Relaxed structures from a DFT study of these cases:
- a 2-atom Ir cluster on α-cristobalite SiO2(101) with 4.9 single silanols per nm²
- a single Ir adatom on α-cristobalite SiO2(101) with 4.9 single silanols per nm²
- a 3-atom Ir cluster on α-cristobalite SiO2(101) with 4.9 single silanols per nm²
- a 4-atom Ir cluster on α-cristobalite SiO2(101) with 4.9 single silanols per nm²
- a 5-atom Ir cluster on α-cristobalite SiO2(101) with 4.9 single silanols per nm²
- a 6-atom Ir cluster on α-cristobalite SiO2(101) with 4.9 single silanols per nm²

They can include metastable forms and reference structures, such as a clean host or a free molecule. Learned potentials proposed many of the starting structures, and made any amorphous part.

A slab (H16Ir5O64Si32, net moment 1 μB), relaxed in r2SCAN+rVV10 with the first 40 atoms held:
117
Lattice="12.8567 0 0 -2.0524 12.6918 0 0 0 26.8" pbc="T T F"
H 7.08 2.814 2
H 3.353 5.987 2
H -0.375 9.16 2
H 8.755 12.333 2
H 1.73 0.184 2.474
H 10.859 3.357 2.474
H 7.132 6.53 2.474
H 3.405 9.703 2.474
O 5.86 1.102 3.332
O 2.133 4.275 3.332
O 11.262 7.448 3.332
O 7.535 10.621 3.332
Si 6.589 2.542 3.355
Si 2.862 5.715 3.355
Si -0.866 8.888 3.355
Si 8.264 12.061 3.355
Si 2.254 0.294 3.843
O 9.267 0.518 3.774
Si 11.383 3.467 3.843
O 5.539 3.691 3.774
Si 7.656 6.64 3.843
O 1.812 6.864 3.774
Si 3.929 9.813 3.843
O 10.941 10.037 3.774
O 0 2.816 3.898
O 9.129 5.989 3.898
O 5.402 9.162 3.898
O 1.675 12.335 3.898
Si 5.232 0.017 4.345
O 2.383 1.84 4.29
Si 1.505 3.19 4.345
O 11.512 5.013 4.29
Si 10.634 6.363 4.345
O 7.785 8.186 4.29
Si 6.907 9.536 4.345
O 4.058 11.359 4.29
O 7.806 2.578 4.414
O 4.078 5.75 4.414
O 0.351 8.923 4.414
O 9.48 12.096 4.414
Si 5.38 4.895 4.839
Si 1.653 8.068 4.845
Si 9.101 1.716 4.852
O 10.408 2.67 4.865
O 6.682 5.847 4.864
O 2.953 9.023 4.862
Si 10.78 11.237 4.852
O -0.777 12.196 4.863
O 5.251 0.665 5.827
O 1.486 3.812 5.842
O 10.644 6.985 5.837
O 6.963 10.165 5.825
O 8.887 1.122 6.337
O 5.178 4.301 6.321
O 1.481 7.485 6.34
O 10.608 10.647 6.345
O 5.57 8.461 7.248
O 1.856 11.605 7.219
Si 4.66 0.342 7.289
O 0.125 2.107 7.308
Si 0.912 3.516 7.319
O 9.348 5.245 7.305
Si 10.033 6.705 7.306
Si 6.347 9.877 7.284
O 5.308 11.062 7.632
O 3.599 1.48 7.735
O 8.991 7.866 7.704
Si 5.772 4.478 7.814
O -0.092 4.698 7.787
Si 2.058 7.67 7.842
Si 9.432 1.264 7.854
O 7.229 3.809 7.94
Si -1.719 10.8 7.868
O 10.898 0.592 7.983
O 3.51 7 8.005
O -0.232 10.195 8.041
O 5.897 6.026 8.232
O 9.599 2.814 8.271
O 2.18 9.222 8.257
Si 1.304 10.575 8.346
O -1.618 12.358 8.294
O 5.84 0.369 8.387
Si 12.409 1.016 8.357
O 2.134 3.503 8.372
Si 8.74 4.181 8.37
O 11.242 6.749 8.388
Si 5.045 7.394 8.351
O 7.521 9.906 8.39
O 8.422 0.483 8.846
Si 3.484 2.722 8.755
O 4.772 3.662 8.776
Si -0.277 5.959 8.768
O 0.997 6.92 8.805
Si 8.823 9.04 8.822
O 10.13 9.995 8.83
Si 5.09 12.186 8.773
O 12.555 1.722 9.817
O 5.276 8.105 9.79
O 1.446 11.262 9.815
O 8.885 4.788 9.863
H 2.336 11.268 10.191
O 4.739 11.479 10.194
O 3.412 2.144 10.318
O 8.669 8.459 10.318
H 8.062 4.918 10.402
O -0.481 5.455 10.355
H 5.125 10.611 10.36
H 3.003 1.289 10.506
H 7.851 7.994 10.549
H 12.227 1.254 10.587
H 11.493 5.157 10.623
H 5.378 7.496 10.558
Ir 2.869 3.976 11.397
Ir 1.25 5.592 11.634
Ir 6.705 5.876 12.04
Ir 4.502 5.5 12.072
Ir 2.845 7.063 12.387

A slab (H16Ir5O64Si32, net moment 5 μB), relaxed in r2SCAN+rVV10 with the first 40 atoms held:
117
Lattice="12.8567 0 0 -2.0524 12.6918 0 0 0 26.8" pbc="T T F"
H 7.08 2.814 2
H 3.353 5.987 2
H -0.375 9.16 2
H 8.755 12.333 2
H 1.73 0.184 2.474
H 10.859 3.357 2.474
H 7.132 6.53 2.474
H 3.405 9.703 2.474
O 5.86 1.102 3.332
O 2.133 4.275 3.332
O 11.262 7.448 3.332
O 7.535 10.621 3.332
Si 6.589 2.542 3.355
Si 2.862 5.715 3.355
Si -0.866 8.888 3.355
Si 8.264 12.061 3.355
Si 2.254 0.294 3.843
O 9.267 0.518 3.774
Si 11.383 3.467 3.843
O 5.539 3.691 3.774
Si 7.656 6.64 3.843
O 1.812 6.864 3.774
Si 3.929 9.813 3.843
O 10.941 10.037 3.774
O 0 2.816 3.898
O 9.129 5.989 3.898
O 5.402 9.162 3.898
O 1.675 12.335 3.898
Si 5.232 0.017 4.345
O 2.383 1.84 4.29
Si 1.505 3.19 4.345
O 11.512 5.013 4.29
Si 10.634 6.363 4.345
O 7.785 8.186 4.29
Si 6.907 9.536 4.345
O 4.058 11.359 4.29
O 7.806 2.578 4.414
O 4.078 5.75 4.414
O 0.351 8.923 4.414
O 9.48 12.096 4.414
Si 9.107 1.722 4.847
Si 10.778 11.239 4.837
O 10.411 2.674 4.865
Si 5.376 4.891 4.86
O 6.68 5.845 4.866
Si 1.647 8.065 4.857
O 2.955 9.016 4.865
O -0.773 12.191 4.866
O 1.543 3.858 5.812
O 10.643 7.006 5.825
O 6.92 10.158 5.832
O 5.288 0.597 5.857
O 8.928 1.155 6.35
O 10.537 10.633 6.304
O 5.186 4.325 6.367
O 1.432 7.508 6.358
O 0.31 2.053 7.222
O 9.317 5.224 7.211
Si 4.73 0.301 7.343
Si 0.967 3.531 7.277
Si 10.039 6.672 7.281
O 5.574 8.401 7.263
Si 6.338 9.827 7.295
O 1.955 11.551 7.362
O 3.683 1.473 7.718
O -0.119 4.639 7.708
O 8.962 7.791 7.721
O 5.289 10.983 7.718
Si 9.532 1.32 7.843
O -0.232 10.104 7.838
Si -1.705 10.752 7.791
O 11.024 0.731 7.935
Si 5.719 4.455 7.896
Si 1.964 7.623 7.883
O 7.208 3.857 8.036
O 3.443 6.978 7.982
O -1.54 12.306 8.207
Si 12.564 0.997 8.292
O 9.59 2.855 8.317
O 2.175 3.576 8.346
O 5.932 0.343 8.442
Si 8.742 4.229 8.359
O 5.795 6 8.373
O 11.237 6.698 8.36
Si 4.958 7.38 8.356
O 2.086 9.15 8.399
O 7.539 9.854 8.362
Si 1.228 10.525 8.388
O 8.566 0.439 8.803
Si 3.432 2.661 8.784
Si -0.336 5.829 8.793
O 0.974 6.773 8.838
Si 8.854 9.022 8.774
O 10.173 9.925 8.751
Si 5.201 12.178 8.796
O 4.737 3.61 8.868
O -0.052 1.698 9.78
O 8.866 4.956 9.808
O 5.096 8.167 9.778
O 1.176 11.264 9.83
H 0.886 1.732 10.055
O 2.95 2.026 10.207
O -0.737 5.227 10.245
H 9.718 4.891 10.258
O 8.699 8.392 10.282
O 5.237 11.616 10.335
H 8.401 7.486 10.423
H 0.434 11.084 10.437
H 3.358 1.206 10.508
H 5.105 10.671 10.482
H 4.919 7.693 10.593
H -0.192 4.557 10.663
Ir 7.514 12.245 11.041
Ir 11.674 0.61 11.381
Ir 8.572 10.089 11.707
Ir 10.673 11.214 11.949
Ir 8.589 12.036 13.214

A slab (H16Ir5O64Si32, net moment 5 μB), relaxed in r2SCAN+rVV10 with the first 40 atoms held:
117
Lattice="12.8567 0 0 -2.0524 12.6918 0 0 0 26.8" pbc="T T F"
H 7.08 2.814 2
H 3.353 5.987 2
H -0.375 9.16 2
H 8.755 12.333 2
H 1.73 0.184 2.474
H 10.859 3.357 2.474
H 7.132 6.53 2.474
H 3.405 9.703 2.474
O 5.86 1.102 3.332
O 2.133 4.275 3.332
O 11.262 7.448 3.332
O 7.535 10.621 3.332
Si 6.589 2.542 3.355
Si 2.862 5.715 3.355
Si -0.866 8.888 3.355
Si 8.264 12.061 3.355
Si 2.254 0.294 3.843
O 9.267 0.518 3.774
Si 11.383 3.467 3.843
O 5.539 3.691 3.774
Si 7.656 6.64 3.843
O 1.812 6.864 3.774
Si 3.929 9.813 3.843
O 10.941 10.037 3.774
O 0 2.816 3.898
O 9.129 5.989 3.898
O 5.402 9.162 3.898
O 1.675 12.335 3.898
Si 5.232 0.017 4.345
O 2.383 1.84 4.29
Si 1.505 3.19 4.345
O 11.512 5.013 4.29
Si 10.634 6.363 4.345
O 7.785 8.186 4.29
Si 6.907 9.536 4.345
O 4.058 11.359 4.29
O 7.806 2.578 4.414
O 4.078 5.75 4.414
O 0.351 8.923 4.414
O 9.48 12.096 4.414
Si 5.376 4.893 4.847
Si 9.105 1.716 4.85
O 10.405 2.677 4.866
O 6.683 5.842 4.868
Si 1.646 8.063 4.854
O 2.951 9.016 4.863
Si 10.78 11.238 4.85
O -0.775 12.196 4.863
O 5.243 0.646 5.833
O 1.539 3.836 5.823
O 10.639 7.027 5.815
O 6.966 10.187 5.817
O 8.912 1.138 6.346
O 1.427 7.472 6.341
O 10.593 10.659 6.342
O 5.191 4.311 6.352
O 5.451 8.586 7.207
Si 4.637 0.431 7.313
O 0.103 2.189 7.264
Si 0.891 3.6 7.276
O 9.268 5.383 7.3
Si 10.021 6.827 7.285
Si 6.298 9.965 7.266
O 1.793 11.716 7.354
O 3.649 1.676 7.642
O -0.122 4.806 7.622
O 5.311 11.203 7.578
O 8.987 7.998 7.654
Si 5.731 4.609 7.844
Si 9.436 1.328 7.866
Si 1.965 7.674 7.859
Si -1.747 10.87 7.864
O 3.436 7.027 8.004
O 10.912 0.719 8.059
O 7.183 3.944 8.082
O -0.286 10.222 8.061
O 9.567 2.91 8.213
O 5.848 6.174 8.157
O 2.102 9.24 8.215
O -1.593 12.442 8.218
Si 8.733 4.27 8.324
Si 4.947 7.519 8.314
O 5.829 0.483 8.402
Si 12.45 1.101 8.358
O 2.074 3.62 8.386
O 11.219 6.844 8.363
O 7.441 9.944 8.406
Si 1.245 10.6 8.407
Si 3.392 2.783 8.784
Si -0.355 5.948 8.75
Si 8.787 9.134 8.813
O 10.044 10.15 8.83
Si 5.077 12.281 8.765
O 8.404 0.589 8.86
O 4.679 3.839 8.864
O 0.949 6.893 8.856
O 5.15 8.264 9.735
O -0.235 1.751 9.841
O 8.979 4.863 9.872
O 1.341 11.153 9.921
H 9.911 4.987 10.143
O 3.192 2.099 10.232
O -0.811 5.242 10.151
O 4.749 11.53 10.163
H 0.539 1.48 10.346
O 8.707 8.502 10.289
H 5.075 10.628 10.273
H 2.211 11.346 10.285
H -0.327 4.465 10.45
H 8.052 7.825 10.531
H 5.032 7.713 10.552
H 3.754 2.425 10.964
Ir 5.261 4.338 10.955
Ir 7.527 5.221 11.397
Ir 4.322 6.185 12.151
Ir 6.507 6.961 12.661
Ir 6.056 4.643 13.269

A slab (H16Ir5O64Si32, net moment 3 μB), relaxed in r2SCAN+rVV10 with the first 40 atoms held:
117
Lattice="12.8567 0 0 -2.0524 12.6918 0 0 0 26.8" pbc="T T F"
H 7.08 2.814 2
H 3.353 5.987 2
H -0.375 9.16 2
H 8.755 12.333 2
H 1.73 0.184 2.474
H 10.859 3.357 2.474
H 7.132 6.53 2.474
H 3.405 9.703 2.474
O 5.86 1.102 3.332
O 2.133 4.275 3.332
O 11.262 7.448 3.332
O 7.535 10.621 3.332
Si 6.589 2.542 3.355
Si 2.862 5.715 3.355
Si -0.866 8.888 3.355
Si 8.264 12.061 3.355
Si 2.254 0.294 3.843
O 9.267 0.518 3.774
Si 11.383 3.467 3.843
O 5.539 3.691 3.774
Si 7.656 6.64 3.843
O 1.812 6.864 3.774
Si 3.929 9.813 3.843
O 10.941 10.037 3.774
O 0 2.816 3.898
O 9.129 5.989 3.898
O 5.402 9.162 3.898
O 1.675 12.335 3.898
Si 5.232 0.017 4.345
O 2.383 1.84 4.29
Si 1.505 3.19 4.345
O 11.512 5.013 4.29
Si 10.634 6.363 4.345
O 7.785 8.186 4.29
Si 6.907 9.536 4.345
O 4.058 11.359 4.29
O 7.806 2.578 4.414
O 4.078 5.75 4.414
O 0.351 8.923 4.414
O 9.48 12.096 4.414
Si 9.104 1.718 4.848
Si 5.38 4.895 4.825
Si 10.781 11.239 4.849
O 10.402 2.68 4.865
O 6.678 5.857 4.863
Si 1.651 8.063 4.853
O 2.956 9.018 4.866
O -0.772 12.19 4.865
O 5.202 0.678 5.821
O 1.559 3.818 5.83
O 10.656 6.979 5.839
O 6.913 10.15 5.843
O 8.922 1.114 6.335
O 5.202 4.249 6.275
O 10.595 10.647 6.341
O 1.473 7.48 6.351
Si 4.681 0.435 7.334
O 0.172 2.146 7.279
Si 0.973 3.55 7.311
Si 10.116 6.786 7.342
Si 6.378 9.965 7.349
O 9.343 5.368 7.447
O 1.99 11.635 7.369
O 5.591 8.556 7.471
O -0.056 4.757 7.654
O 9.097 7.979 7.705
O 5.364 11.148 7.744
Si 9.544 1.29 7.82
O 3.603 1.525 7.823
Si 5.783 4.441 7.761
Si -1.644 10.847 7.825
O 11 0.624 7.933
O 7.268 3.79 7.86
Si 2.046 7.627 7.859
O -0.175 10.186 7.924
O 3.524 6.972 7.976
O 5.97 6.032 8.053
O 9.709 2.867 8.171
O -1.491 12.4 8.213
O 5.958 0.549 8.318
Si 8.76 4.15 8.303
Si 5.048 7.316 8.325
O 2.2 9.179 8.277
Si 12.512 1.047 8.353
O 2.135 3.57 8.423
O 11.334 6.818 8.398
O 7.604 9.995 8.396
Si 1.336 10.543 8.36
O 4.738 3.717 8.702
Si -0.25 5.892 8.787
Si 8.916 9.151 8.811
Si 5.159 12.357 8.802
O 8.533 0.595 8.869
Si 3.461 2.745 8.937
O 1.059 6.842 8.865
O 10.227 10.089 8.863
O 12.582 1.627 9.853
O 8.742 4.564 9.936
O 1.302 11.108 9.892
O 5.148 7.714 9.958
O -0.643 5.235 10.221
O 4.842 11.679 10.248
H 5.698 8.452 10.254
O 8.587 8.53 10.274
H 2.15 11.277 10.317
H 0.442 1.245 10.417
H 9.597 4.66 10.383
H -0.096 4.509 10.542
H 0.124 12.498 10.645
H 9.296 8.431 10.912
Ir 6.902 4.362 11.044
H 4.74 12.292 10.986
O 1.879 0.601 11.124
Ir 3.202 2.003 11.065
Ir 5.15 5.885 11.126
Ir 5.506 2.643 11.637
Ir 3.683 4.257 11.776

A slab (H16Ir5O64Si32, net moment 1 μB), relaxed in PBEsol with the first 40 atoms held:
117
Lattice="12.8567 0 0 -2.0524 12.6918 0 0 0 26.8" pbc="T T F"
H 7.08 2.814 2
H 3.353 5.987 2
H -0.375 9.16 2
H 8.755 12.333 2
H 1.73 0.184 2.474
H 10.859 3.357 2.474
H 7.132 6.53 2.474
H 3.405 9.703 2.474
O 5.86 1.102 3.332
O 2.133 4.275 3.332
O 11.262 7.448 3.332
O 7.535 10.621 3.332
Si 6.589 2.542 3.355
Si 2.862 5.715 3.355
Si -0.866 8.888 3.355
Si 8.264 12.061 3.355
Si 2.254 0.294 3.843
O 9.267 0.518 3.774
Si 11.383 3.467 3.843
O 5.539 3.691 3.774
Si 7.656 6.64 3.843
O 1.812 6.864 3.774
Si 3.929 9.813 3.843
O 10.941 10.037 3.774
O 0 2.816 3.898
O 9.129 5.989 3.898
O 5.402 9.162 3.898
O 1.675 12.335 3.898
Si 5.232 0.017 4.345
O 2.383 1.84 4.29
Si 1.505 3.19 4.345
O 11.512 5.013 4.29
Si 10.634 6.363 4.345
O 7.785 8.186 4.29
Si 6.907 9.536 4.345
O 4.058 11.359 4.29
O 7.806 2.578 4.414
O 4.078 5.75 4.414
O 0.351 8.923 4.414
O 9.48 12.096 4.414
Si 5.381 4.894 4.849
Si 9.103 1.715 4.867
O 10.414 2.67 4.883
O 6.689 5.847 4.882
Si 1.657 8.067 4.859
O 2.96 9.026 4.879
Si 10.784 11.236 4.867
O -0.771 12.201 4.879
O 5.254 0.674 5.831
O 6.971 10.161 5.834
O 1.49 3.799 5.858
O 10.638 6.962 5.86
O 5.157 4.303 6.336
O 8.876 1.135 6.366
O 1.489 7.488 6.364
O 10.631 10.654 6.374
O 1.831 11.627 7.227
Si 4.653 0.361 7.299
Si 0.914 3.528 7.347
Si 10.04 6.708 7.348
O 5.567 8.461 7.281
Si 6.348 9.88 7.3
O 0.091 2.135 7.361
O 9.348 5.248 7.396
O 5.297 11.07 7.625
O 3.596 1.51 7.744
O 9.001 7.886 7.734
Si 5.77 4.482 7.827
O -0.072 4.739 7.802
Si 9.415 1.266 7.896
O 7.222 3.786 7.934
Si 2.069 7.696 7.872
Si -1.712 10.827 7.911
O 10.881 0.579 8.018
O 3.516 7.007 8.061
O -0.225 10.218 8.133
O 5.92 6.03 8.256
O 2.207 9.254 8.279
O -1.612 12.39 8.34
O 5.832 0.388 8.408
Si 12.384 1.036 8.415
O 9.591 2.81 8.35
O 2.126 3.516 8.422
Si 8.71 4.175 8.446
O 11.25 6.774 8.441
Si 5.06 7.4 8.41
O 7.518 9.932 8.418
Si 1.322 10.608 8.395
Si 3.486 2.733 8.801
O 4.779 3.678 8.82
Si -0.258 5.983 8.811
Si 5.072 12.175 8.79
O 8.409 0.471 8.897
O 1.002 6.97 8.861
Si 8.823 9.061 8.858
O 10.13 10.024 8.879
O 12.505 1.732 9.887
O 5.304 8.082 9.866
O 1.535 11.303 9.862
O 8.786 4.747 9.962
H 2.468 11.309 10.168
O 4.676 11.437 10.197
H 5.029 10.535 10.324
O 3.43 2.11 10.355
O -0.46 5.446 10.402
O 8.655 8.489 10.366
H 3.131 1.199 10.542
H 7.925 4.888 10.476
H 12.17 1.234 10.648
H 5.586 7.438 10.608
H 7.791 8.086 10.596
H 11.512 5.126 10.676
Ir 2.929 3.943 11.406
Ir 1.266 5.505 11.617
Ir 6.634 5.966 11.968
Ir 4.473 5.471 12.209
Ir 2.78 6.969 12.508

A slab (H16Ir5O64Si32, net moment 1 μB), relaxed in rev-vdW-DF2 with the first 40 atoms held:
117
Lattice="12.8567 0 0 -2.0524 12.6918 0 0 0 26.8" pbc="T T F"
H 7.08 2.814 2
H 3.353 5.987 2
H -0.375 9.16 2
H 8.755 12.333 2
H 1.73 0.184 2.474
H 10.859 3.357 2.474
H 7.132 6.53 2.474
H 3.405 9.703 2.474
O 5.86 1.102 3.332
O 2.133 4.275 3.332
O 11.262 7.448 3.332
O 7.535 10.621 3.332
Si 6.589 2.542 3.355
Si 2.862 5.715 3.355
Si -0.866 8.888 3.355
Si 8.264 12.061 3.355
Si 2.254 0.294 3.843
O 9.267 0.518 3.774
Si 11.383 3.467 3.843
O 5.539 3.691 3.774
Si 7.656 6.64 3.843
O 1.812 6.864 3.774
Si 3.929 9.813 3.843
O 10.941 10.037 3.774
O 0 2.816 3.898
O 9.129 5.989 3.898
O 5.402 9.162 3.898
O 1.675 12.335 3.898
Si 5.232 0.017 4.345
O 2.383 1.84 4.29
Si 1.505 3.19 4.345
O 11.512 5.013 4.29
Si 10.634 6.363 4.345
O 7.785 8.186 4.29
Si 6.907 9.536 4.345
O 4.058 11.359 4.29
O 7.806 2.578 4.414
O 4.078 5.75 4.414
O 0.351 8.923 4.414
O 9.48 12.096 4.414
Si 9.102 1.712 4.872
O 10.415 2.671 4.893
Si 5.381 4.891 4.858
O 6.69 5.848 4.892
Si 1.655 8.064 4.865
O 2.961 9.024 4.889
Si 10.781 11.234 4.871
O -0.768 12.199 4.89
O 5.254 0.674 5.836
O 6.964 10.165 5.839
O 1.489 3.82 5.854
O 10.64 6.99 5.85
O 5.166 4.285 6.345
O 8.875 1.108 6.364
O 1.472 7.468 6.365
O 10.604 10.633 6.37
O 1.857 11.598 7.241
Si 4.653 0.35 7.306
O 0.125 2.102 7.332
Si 0.906 3.525 7.34
O 9.348 5.236 7.338
Si 10.024 6.712 7.329
O 5.563 8.449 7.282
Si 6.338 9.879 7.306
O 5.281 11.066 7.643
O 3.572 1.488 7.743
O 8.963 7.871 7.728
Si 5.779 4.454 7.843
O -0.12 4.705 7.804
Si 9.44 1.243 7.888
Si 2.065 7.65 7.874
Si -1.706 10.788 7.899
O 10.907 0.548 8.002
O 7.237 3.76 7.961
O 3.515 6.95 8.036
O -0.219 10.154 8.072
O 9.632 2.799 8.313
O 5.935 6.009 8.271
O 2.221 9.21 8.291
O -1.577 12.354 8.329
O 5.834 0.398 8.421
Si 12.418 1.004 8.393
O 2.125 3.534 8.416
Si 8.746 4.161 8.412
O 11.232 6.78 8.427
Si 5.052 7.371 8.396
O 7.507 9.927 8.434
Si 1.32 10.56 8.385
Si 3.471 2.719 8.797
O 4.777 3.653 8.831
Si -0.293 5.962 8.813
Si 5.075 12.183 8.809
O 8.427 0.468 8.901
O 0.998 6.916 8.86
Si 8.813 9.046 8.865
O 10.133 9.997 8.878
O 12.546 1.716 9.864
O 8.878 4.767 9.92
O 5.264 8.071 9.855
O 1.458 11.251 9.866
H 2.361 11.255 10.24
O 4.697 11.46 10.23
O 3.391 2.112 10.359
O -0.52 5.437 10.403
O 8.67 8.467 10.375
H 5.068 10.571 10.385
H 3.016 1.229 10.54
H 8.051 4.886 10.472
H 12.212 1.237 10.639
H 5.436 7.454 10.621
H 7.84 8.013 10.621
H 11.442 5.131 10.661
Ir 2.86 3.964 11.459
Ir 1.202 5.552 11.696
Ir 6.641 5.87 12.148
Ir 4.441 5.47 12.273
Ir 2.755 7.008 12.587

A slab (H16Ir5O64Si32, net moment 5 μB), relaxed in PBEsol with the first 40 atoms held:
117
Lattice="12.8567 0 0 -2.0524 12.6918 0 0 0 26.8" pbc="T T F"
H 7.08 2.814 2
H 3.353 5.987 2
H -0.375 9.16 2
H 8.755 12.333 2
H 1.73 0.184 2.474
H 10.859 3.357 2.474
H 7.132 6.53 2.474
H 3.405 9.703 2.474
O 5.86 1.102 3.332
O 2.133 4.275 3.332
O 11.262 7.448 3.332
O 7.535 10.621 3.332
Si 6.589 2.542 3.355
Si 2.862 5.715 3.355
Si -0.866 8.888 3.355
Si 8.264 12.061 3.355
Si 2.254 0.294 3.843
O 9.267 0.518 3.774
Si 11.383 3.467 3.843
O 5.539 3.691 3.774
Si 7.656 6.64 3.843
O 1.812 6.864 3.774
Si 3.929 9.813 3.843
O 10.941 10.037 3.774
O 0 2.816 3.898
O 9.129 5.989 3.898
O 5.402 9.162 3.898
O 1.675 12.335 3.898
Si 5.232 0.017 4.345
O 2.383 1.84 4.29
Si 1.505 3.19 4.345
O 11.512 5.013 4.29
Si 10.634 6.363 4.345
O 7.785 8.186 4.29
Si 6.907 9.536 4.345
O 4.058 11.359 4.29
O 7.806 2.578 4.414
O 4.078 5.75 4.414
O 0.351 8.923 4.414
O 9.48 12.096 4.414
Si 10.779 11.237 4.848
Si 9.111 1.723 4.86
O 10.419 2.676 4.881
Si 5.38 4.89 4.881
O 6.686 5.848 4.881
Si 1.648 8.065 4.872
O 2.962 9.015 4.881
O -0.767 12.191 4.882
O 1.528 3.853 5.823
O 10.644 7.024 5.824
O 6.933 10.145 5.846
O 5.296 0.577 5.876
O 10.517 10.627 6.316
O 8.932 1.174 6.377
O 5.214 4.347 6.413
O 1.417 7.53 6.389
O 9.289 5.249 7.205
O 0.331 2.037 7.292
Si 0.963 3.528 7.299
Si 10.017 6.7 7.279
O 5.551 8.43 7.324
Si 6.34 9.847 7.319
Si 4.749 0.296 7.378
O 1.966 11.548 7.432
O 3.697 1.485 7.722
O -0.147 4.627 7.727
O 8.933 7.818 7.719
O 5.31 11.043 7.703
O -0.228 10.091 7.826
Si -1.708 10.732 7.804
Si 9.534 1.364 7.877
Si 1.934 7.639 7.931
O 11.026 0.762 7.986
Si 5.711 4.488 7.966
O 3.417 6.993 8.025
O 7.21 3.915 8.172
O -1.54 12.285 8.236
Si 12.571 0.981 8.37
O 9.608 2.904 8.354
O 2.19 3.623 8.355
Si 8.765 4.287 8.414
O 11.217 6.731 8.369
Si 4.924 7.42 8.43
O 7.534 9.897 8.409
O 5.94 0.358 8.5
O 5.759 6.031 8.468
O 2.056 9.153 8.499
Si 1.2 10.539 8.458
Si 3.42 2.665 8.797
Si -0.372 5.828 8.805
Si 8.832 9.027 8.817
O 10.195 9.878 8.779
Si 5.235 12.204 8.83
O 8.567 0.509 8.864
O 4.732 3.609 8.931
O 0.949 6.76 8.883
O 9.014 5.044 9.846
O 0.024 1.675 9.867
O 5.03 8.224 9.853
O 1.084 11.295 9.892
H 1.001 1.756 10.084
O 2.855 1.989 10.191
H 9.938 4.976 10.18
O -0.837 5.217 10.252
O 8.551 8.293 10.279
O 5.337 11.573 10.349
H 3.204 1.109 10.433
H 8.825 7.362 10.422
H 5.137 10.622 10.453
H 0.3 11.107 10.487
H -0.354 4.461 10.625
H 4.959 7.713 10.674
Ir 7.663 12.065 11.116
Ir 11.861 0.435 11.338
Ir 8.748 9.934 11.691
Ir 10.847 11.058 11.883
Ir 8.856 11.855 13.235

A slab (H16Ir5O64Si32, net moment 5 μB), relaxed in rev-vdW-DF2 with the first 40 atoms held:
117
Lattice="12.8567 0 0 -2.0524 12.6918 0 0 0 26.8" pbc="T T F"
H 7.08 2.814 2
H 3.353 5.987 2
H -0.375 9.16 2
H 8.755 12.333 2
H 1.73 0.184 2.474
H 10.859 3.357 2.474
H 7.132 6.53 2.474
H 3.405 9.703 2.474
O 5.86 1.102 3.332
O 2.133 4.275 3.332
O 11.262 7.448 3.332
O 7.535 10.621 3.332
Si 6.589 2.542 3.355
Si 2.862 5.715 3.355
Si -0.866 8.888 3.355
Si 8.264 12.061 3.355
Si 2.254 0.294 3.843
O 9.267 0.518 3.774
Si 11.383 3.467 3.843
O 5.539 3.691 3.774
Si 7.656 6.64 3.843
O 1.812 6.864 3.774
Si 3.929 9.813 3.843
O 10.941 10.037 3.774
O 0 2.816 3.898
O 9.129 5.989 3.898
O 5.402 9.162 3.898
O 1.675 12.335 3.898
Si 5.232 0.017 4.345
O 2.383 1.84 4.29
Si 1.505 3.19 4.345
O 11.512 5.013 4.29
Si 10.634 6.363 4.345
O 7.785 8.186 4.29
Si 6.907 9.536 4.345
O 4.058 11.359 4.29
O 7.806 2.578 4.414
O 4.078 5.75 4.414
O 0.351 8.923 4.414
O 9.48 12.096 4.414
Si 9.11 1.719 4.866
O 10.419 2.677 4.89
Si 5.378 4.888 4.881
O 6.688 5.847 4.892
Si 1.648 8.062 4.876
O 2.963 9.016 4.891
Si 10.778 11.233 4.855
O -0.768 12.192 4.892
O 1.52 3.848 5.832
O 10.653 7.025 5.829
O 6.929 10.156 5.847
O 5.288 0.6 5.871
O 10.52 10.602 6.321
O 8.93 1.144 6.375
O 5.191 4.322 6.402
O 1.414 7.499 6.384
O 9.28 5.248 7.209
O 0.243 2.071 7.298
Si 0.926 3.55 7.307
Si 10.009 6.703 7.278
O 5.526 8.438 7.302
Si 6.31 9.865 7.316
Si 4.692 0.312 7.357
O 1.889 11.566 7.363
O 3.641 1.509 7.697
O -0.163 4.68 7.719
O 8.911 7.827 7.688
O 5.276 11.061 7.693
Si -1.723 10.724 7.819
Si 9.504 1.331 7.89
Si 5.716 4.463 7.945
Si 1.957 7.63 7.918
O -0.252 10.051 7.886
O 10.981 0.677 8.042
O 3.431 6.952 8.018
O 7.209 3.851 8.12
O -1.536 12.291 8.213
O 9.639 2.887 8.328
Si 12.535 0.97 8.357
O 2.136 3.613 8.391
Si 8.757 4.25 8.394
O 5.811 6.019 8.423
O 11.188 6.749 8.397
Si 4.944 7.395 8.41
O 2.111 9.166 8.426
O 7.494 9.9 8.428
Si 1.209 10.529 8.427
O 5.855 0.346 8.509
Si 3.398 2.673 8.807
Si -0.376 5.867 8.824
Si 8.8 9.02 8.799
O 10.139 9.915 8.799
Si 5.169 12.211 8.842
O 8.477 0.547 8.867
O 4.714 3.622 8.922
O 0.947 6.804 8.895
O 8.949 4.994 9.846
O 5.05 8.179 9.848
O -0.058 1.61 9.886
O 1.16 11.277 9.875
H 0.902 1.722 10.116
O 2.896 1.998 10.222
H 9.828 4.88 10.26
O -0.804 5.256 10.283
O 8.55 8.293 10.273
H 8.786 7.35 10.391
O 5.244 11.559 10.351
H 3.294 1.149 10.493
H 4.976 10.628 10.465
H 0.415 11.066 10.5
H -0.222 4.624 10.735
H 5.147 7.655 10.659
Ir 7.666 11.973 11.359
Ir 11.883 0.362 11.493
Ir 8.803 9.85 11.844
Ir 10.923 10.976 11.956
Ir 8.979 11.75 13.433
